Relaxed point defects in In2TeO6 (P42/mnm)

Each is one defect in a periodic cell, named by the atoms that it adds and removes. Nearby atoms may have rearranged, and its site needn't be the most stable one. Unless it was free, the lattice is the bulk crystal's, which may come from another functional.

In in place of one Te atom (In17O48Te7, charge -2, atomic moments summing to 0.8 μB), relaxed in r2SCAN:
72
Lattice="9.611 0 0 0 9.611 0 0 0 9.6313" pbc="T T T"
In 0.006 0.004 0
Te 4.804 0 0
O 1.486 1.499 0.004
O 8.254 3.447 0.001
Te 0 4.805 -0.001
Te 4.809 4.808 -0.001
O 6.148 6.151 0.003
O 3.451 8.249 0.002
O 3.933 0.908 1.466
O 0.91 3.94 1.468
O 5.707 3.905 1.461
O 3.904 5.704 1.462
O 8.702 5.677 1.465
O 5.678 8.706 1.467
O 8.649 0.944 1.64
In 2.413 2.414 1.595
In 7.218 2.388 1.6
In 2.391 7.216 1.603
In 7.209 7.21 1.595
O 0.956 8.656 1.64
In 0.003 0.002 3.219
In 4.804 0 3.224
In 4.81 4.808 3.217
In 9.608 4.806 3.224
O 1.522 1.525 3.375
O 6.249 1.556 3.38
O 3.306 3.304 3.361
O 8.057 3.357 3.378
O 1.552 6.254 3.381
O 6.309 6.313 3.357
O 3.359 8.056 3.38
O 8.094 8.089 3.378
O 3.759 1.028 4.816
O 8.548 1.06 4.815
Te 2.406 2.407 4.815
Te 7.188 2.422 4.814
O 1.031 3.764 4.814
O 5.822 3.794 4.816
O 3.79 5.818 4.815
O 8.58 5.847 4.816
Te 2.423 7.189 4.816
Te 7.206 7.206 4.815
O 1.064 8.552 4.816
O 5.852 8.584 4.815
O 8.059 3.357 6.25
O 1.519 1.525 6.253
O 6.251 1.556 6.251
O 3.304 3.301 6.273
O 1.555 6.253 6.253
O 6.307 6.309 6.27
O 3.362 8.055 6.251
O 8.091 8.088 6.255
In -0.001 0 6.412
In 4.806 0 6.406
In 0.002 4.805 6.407
In 4.804 4.806 6.413
O 8.654 0.953 7.991
In 2.407 2.406 8.036
In 7.219 2.394 8.028
In 2.393 7.221 8.03
In 7.201 7.201 8.035
O 0.961 8.665 7.99
O 3.932 0.904 8.163
O 0.91 3.936 8.164
O 5.71 3.909 8.169
O 3.907 5.708 8.17
O 8.701 5.673 8.164
O 5.676 8.703 8.165
O 6.157 1.363 9.628
O 3.468 3.465 9.629
O 1.359 6.163 9.63
O 8.127 8.123 9.626
